Relaxed surfaces of Sr4Bi2O (I4mm)

Miller indices refer to the conventional cell with roughly a = 5.0 Å, c = 17.7 Å. A slab's termination, or an adsorbate's site, needn't be the most stable one. Unless it was free, the lattice is the bulk crystal's, which may come from another functional.

A (110) slab (8 Bi, 4 O and 16 Sr atoms), relaxed in r2SCAN+rVV10:
28
Lattice="7.0589 0 0 -3.5294 8.7923 0 0 0 29.5177" pbc="T T F"
Sr 1.878 2.862 7.958
Bi 3.473 0.416 9.395
O 0.208 2.554 9.509
Bi 3.4 5.388 9.476
Sr 7.02 0.03 9.633
Sr -0.08 6.002 9.724
Sr 5.241 2.863 10.906
Sr 1.743 2.87 11.383
Sr 3.544 0.051 12.996
Bi -0.009 0.448 13.02
O 3.569 2.671 12.985
Bi -0.027 5.329 13.029
Sr 3.523 5.911 12.997
Sr 5.344 2.865 14.642
Sr 1.814 2.865 14.876
Sr 0.015 0.051 16.522
Bi 3.521 0.448 16.498
O 0.039 2.671 16.533
Bi 3.502 5.329 16.489
Sr -0.007 5.911 16.521
Sr 5.272 2.87 18.135
Sr 1.711 2.863 18.612
Sr 3.449 6.002 19.794
Sr 3.49 0.03 19.885
O 3.737 2.554 20.009
Bi -0.13 5.388 20.041
Bi -0.056 0.416 20.123
Sr 5.407 2.862 21.559

A (103) slab (16 Bi, 8 O and 32 Sr atoms), relaxed in r2SCAN+rVV10 with the first 22 atoms held:
56
Lattice="9.9827 0 0 -2.4957 11.5481 0 0 0 30.6433" pbc="T T F"
Bi 2.496 2.434 13.091
Bi 7.487 2.434 13.091
O 2.496 10.37 13.293
O 7.487 10.37 13.293
Sr 0 10.495 13.4
Sr 4.991 10.495 13.4
Bi 0 7.038 13.734
Bi 4.991 7.038 13.734
Sr 2.496 5.078 15.343
Sr 7.487 5.078 15.343
Sr 2.496 8.877 15.3
Sr 7.487 8.877 15.3
Sr 0 1.269 15.378
Sr 4.991 1.269 15.378
Bi 0 10.746 16.892
Bi 4.991 10.746 16.892
O 2.496 7.134 17.094
O 7.487 7.134 17.094
Sr 0 7.259 17.201
Sr 4.991 7.259 17.201
Bi 0 3.802 17.534
Bi 4.991 3.802 17.534
Sr 0 3.921 7.928
Sr 4.991 7.521 8.288
Sr -0.003 7.791 8.298
Bi 2.432 5.699 9.134
Bi 7.547 5.696 9.133
Sr 2.734 2.277 9.593
Sr 7.251 2.255 9.564
O -0.013 2.592 9.749
Bi 4.979 10.293 9.912
Bi 0.012 10.408 9.98
O 4.999 2.473 10.101
Sr -0.017 0.607 11.318
Sr 5.007 0.526 11.51
Sr 5.001 4.389 11.532
Sr -0.006 4.357 11.58
Sr 2.492 8.356 11.6
Sr 7.49 8.398 11.605
Sr 2.501 1.898 19.051
Sr 7.478 1.877 19.097
Sr 7.473 5.717 19.093
Sr 2.491 9.502 19.056
Sr 7.492 9.553 19.069
Sr 2.51 5.624 19.247
O 7.481 3.789 20.533
Bi -0.003 7.433 20.591
Bi 4.996 7.541 20.658
O 2.507 3.662 20.881
Sr -0.23 3.989 21.017
Sr 5.219 4.009 21.041
Bi 0.061 0.557 21.531
Bi 4.929 0.556 21.519
Sr 0.003 10.004 22.358
Sr 4.988 10.275 22.363
Sr 2.497 2.345 22.708

A (213) slab (10 Bi, 5 O and 20 Sr atoms), relaxed in r2SCAN+rVV10 with the first 14 atoms held:
35
Lattice="9.4742 0 0 1.3148 11.0833 0 0 0 26.7721" pbc="T T F"
Sr 2.004 11.002 11.83
Sr 4.177 1.752 11.872
Sr 8.161 9.147 11.853
Bi 3.624 5.19 12.703
O 1.193 8.85 12.814
Sr 0.689 3.29 12.873
Bi 7.263 1.386 13.056
Sr 6.847 4.807 13.939
Sr 10.163 6.662 13.916
Sr 4.177 8.496 13.958
Bi 2.309 0.85 14.789
O 9.353 4.51 14.9
Sr 10.163 10.034 14.959
Bi 7.263 8.13 15.142
Sr 6.927 10.709 8.108
Bi 4.789 2.809 8.536
Sr 1.941 0.697 8.674
Bi 9.906 10.178 8.883
Sr 2.021 4.134 9.746
Sr 8.012 2.353 9.948
Sr 5.612 5.949 10.029
O 1.158 2.092 10.513
Bi 4.921 9.403 10.458
Sr 1.894 7.798 10.727
Bi 8.722 5.686 10.823
Sr 5.56 0.544 15.939
Sr 3.005 4.203 15.885
Sr 8.733 2.233 16.168
O 7.755 0.109 16.729
Bi 2.307 7.49 16.815
Bi 5.973 3.78 17.169
Sr 8.757 5.831 17.209
Sr 5.559 7.069 17.938
Sr 9.075 9.256 18.197
O 7.73 7.451 18.534

A (314) slab (14 Bi, 7 O and 28 Sr atoms), relaxed in r2SCAN+rVV10 with the first 22 atoms held:
49
Lattice="9.4742 0 0 2.6296 15.5635 0 0 0 27.6836" pbc="T T F"
Sr 9.476 12.806 11.643
Bi 8.578 4.954 11.795
Sr 2.004 6.865 11.869
Sr 3.319 14.647 11.869
Bi 4.939 8.77 11.955
Sr 4.177 0.895 12.157
O 2.508 12.382 12.556
Sr 8.161 8.226 13.129
Bi 7.263 0.374 13.281
Sr 0.689 2.285 13.354
Bi 3.624 4.19 13.441
Sr 2.004 10.067 13.354
Sr 5.492 11.878 13.642
O 10.667 7.802 14.041
Sr 6.847 3.646 14.614
Sr 10.163 5.486 14.84
Bi 8.578 11.357 14.766
Sr 11.478 13.268 14.84
Bi 4.939 15.173 14.926
Sr 4.177 7.298 15.128
O 9.353 3.222 15.527
Sr 8.161 14.629 16.1
Sr 8.221 14.894 8.153
Sr 1.894 0.294 8.842
Bi 11.195 14.224 8.845
Bi 4.73 2.424 9.002
Sr 6.933 10.137 9.693
Sr 3.114 11.449 10.277
Bi 6.194 13.332 10.347
Sr 7.974 1.758 10.355
Sr 1.93 3.552 10.351
Bi 9.921 9.505 10.387
O 1.092 1.443 10.84
Sr 5.573 5.367 10.881
Bi 7.271 6.79 16.113
Bi 3.648 10.579 16.336
Sr 10.273 8.674 16.363
Sr 8.694 0.742 16.49
Sr 2.981 2.763 16.455
O 10.355 14.066 16.809
Sr 6.891 9.921 17.205
Bi 5.961 2.184 17.684
Sr 10.286 11.865 17.845
Bi 2.277 5.895 17.859
Sr 8.734 4.226 17.961
O 9.023 9.744 18.242
Sr 5.539 5.363 18.819
Sr 9.032 7.511 19.366
O 7.698 5.692 19.477

A (316) slab (16 Bi, 8 O and 32 Sr atoms), relaxed in r2SCAN+rVV10 with the first 21 atoms held:
56
Lattice="11.8147 0 0 -3.3799 13.3413 0 0 0 26.4919" pbc="T T F"
Bi 7.124 6.701 11.587
O 6.229 11.001 11.734
Sr 1.056 8.669 11.844
Sr -0.031 13.091 11.869
Bi 8.988 1.787 12.056
Sr 0.552 2.452 12.507
Sr 4.77 9.123 12.507
Bi 3.96 3.098 12.976
O 3.066 7.399 13.124
Sr 9.708 5.067 13.233
Sr 8.621 9.489 13.259
Bi 2.445 11.526 13.446
Sr 1.607 5.52 13.897
Sr 5.824 12.191 13.897
Bi -2.583 12.837 14.366
O -0.098 3.796 14.514
Sr 6.545 1.464 14.623
Sr 5.458 5.886 14.648
Bi -0.718 7.924 14.836
Sr 10.258 1.918 15.287
Sr 2.661 8.588 15.287
Bi 6.62 12.805 7.934
Sr 5.405 6.294 8.216
Sr 1.208 10.689 8.168
Sr -1.937 13.135 8.326
Bi 4.813 0.509 8.799
Sr 10.69 2.401 9.281
Bi 3.593 8.877 9.263
O 4.576 4.614 9.404
Sr 2.778 3.013 9.582
Sr 9.733 7.125 9.623
Sr 6.784 9.917 9.576
Bi -1.531 10.301 10.143
O 0.908 1.318 10.181
Sr 4.196 12.414 10.372
Sr 6.241 3.281 10.539
Bi 0.341 5.292 10.57
Sr 3.655 6.04 11.166
Sr 7.913 12.726 11.158
Bi 6.135 9.25 15.748
Sr 0.131 11.267 15.917
Sr 2.244 2.2 16.148
O 5.418 13.309 16.173
Bi 7.898 4.254 16.258
Sr 3.574 11.509 16.896
Bi 2.88 5.641 17.025
O 1.765 9.976 17.021
Sr -0.501 4.883 17.112
Sr 7.456 12.163 17.076
Sr 8.765 7.401 17.18
Bi 4.963 0.72 17.648
Sr 8.306 1.443 18.098
O -1.132 6.862 18.224
Sr 0.778 8.101 18.215
Sr 5.213 3.902 18.28
Bi -0.229 1.701 18.465

A (213) slab (20 Bi, 10 O and 40 Sr atoms), relaxed in r2SCAN+rVV10 with the first 26 atoms held:
70
Lattice="11.161 0 0 -2.2322 18.8165 0 0 0 25.8303" pbc="T T F"
Bi 10.045 0.77 10.989
Bi 8.929 10.178 10.989
Sr 3.348 7.92 11.849
Sr 2.232 17.328 11.849
Sr 2.232 1.587 11.872
Sr 5.581 4.673 11.891
Sr 1.116 10.995 11.872
Sr 4.464 14.081 11.891
Bi 8.929 5.626 12.722
Bi 7.813 15.035 12.722
O 1.116 8.471 12.833
O 0 17.88 12.833
Sr 6.697 8.317 12.892
Sr 5.581 17.726 12.892
Bi 5.581 1.564 13.075
Bi 4.464 10.972 13.075
Sr 10.045 8.715 13.935
Sr 8.929 18.123 13.935
Sr 8.929 2.381 13.958
Sr 1.116 5.467 13.977
Sr 7.813 11.789 13.958
Sr 0 14.875 13.977
Bi 4.464 6.421 14.808
Bi 3.348 15.829 14.808
O 7.813 9.266 14.919
O 6.697 18.674 14.919
Sr -1.93 18.115 7.935
Sr 3.569 3.054 8.221
Sr 2.492 12.415 8.162
Bi 5.497 13.624 8.546
Bi 6.583 4.101 8.557
Sr 4.373 6.778 8.791
Sr 3.209 16.161 8.752
Bi 1.134 18.73 8.83
Bi 2.47 9.43 8.912
O 8.837 16.147 8.979
O 9.934 6.276 9.213
Sr 7.896 7.096 9.575
Sr 8.85 13.609 9.639
Sr 9.986 4.133 9.81
Sr 6.655 16.449 9.833
Sr 6.674 0.974 9.972
Sr 5.614 10.333 9.986
Sr 0.13 7.579 10.453
O 5.574 7.784 10.601
O 4.392 17.214 10.567
Bi 2.276 4.807 10.684
Bi 1.134 14.214 10.668
Sr -1.006 16.798 10.866
Sr 2.209 8.995 14.938
Sr 1.097 18.451 14.942
Bi 1.166 2.338 15.213
Bi 0.047 11.845 15.492
Sr 6.65 15.555 15.84
Sr 4.563 3.189 15.876
Sr 8.027 5.896 15.948
Sr 3.473 12.516 15.929
Sr 5.464 9.499 16.095
Sr 6.522 0.163 16.168
O 4.32 0.872 16.74
O 3.298 10.246 16.755
Sr 9.983 0.765 16.935
Bi -0.114 7.34 16.952
Sr 8.881 9.875 16.962
Bi -1.329 16.843 16.997
Bi 7.663 2.995 17.297
Bi 6.706 12.502 17.294
Sr -1.475 13.731 17.754
Sr 2.562 0.818 18.05
Sr 1.6 9.886 18.157
